Relaxed surfaces of NiCuZn2 (Fm-3m)

Miller indices refer to the conventional cell with roughly a = 5.8 Å. A slab's termination, or an adsorbate's site, needn't be the most stable one. Unless it was free, the lattice is the bulk crystal's, which may come from another functional.

A (110) slab with CH3 added as an adsorbate (CCu10H3Ni10Zn20), relaxed in RPBE with the first 24 atoms held:
44
Lattice="4.1868 5.921 0 -4.1868 5.921 0 0 0 22.5136" pbc="T T F"
Zn -2.093 4.504 5.687
Zn 2.093 4.504 5.687
Zn -2.093 7.338 5.687
Zn 2.093 7.338 5.687
Cu 0 2.961 5.894
Cu 0 8.882 5.894
Ni 0 0 5.998
Ni 0 5.921 5.998
Ni -2.093 2.961 7.811
Ni 2.093 2.961 7.811
Cu -2.093 5.921 7.917
Cu 2.093 5.921 7.917
Zn 0 1.492 7.962
Zn 0 4.429 7.962
Zn 0 7.413 7.962
Zn 0 10.35 7.962
Ni 0 0 10.007
Cu 0 2.961 10.007
Zn -2.093 4.408 10.007
Zn 2.093 4.408 10.007
Ni 0 5.921 10.007
Zn -2.093 7.435 10.007
Zn 2.093 7.435 10.007
Cu 0 8.882 10.007
Zn -0.01 4.423 12.02
Zn -0.01 7.419 12.021
Zn -0.009 1.447 12.104
Cu -2.095 5.921 12.073
Cu 2.079 5.921 12.072
Zn -0.009 10.395 12.103
Ni 2.083 2.963 12.2
Ni 2.083 8.88 12.2
Ni -0.029 5.921 13.978
Cu -0.027 2.999 14.086
Cu -0.027 8.843 14.086
Zn -2.105 4.495 14.259
Zn 2.047 4.502 14.259
Ni 4.162 5.92 14.316
Zn -2.106 7.347 14.259
Zn 2.047 7.34 14.259
C -4.182 5.917 16.325
H -0.483 0.902 16.709
H -3.155 5.889 16.714
H -0.53 10.959 16.71
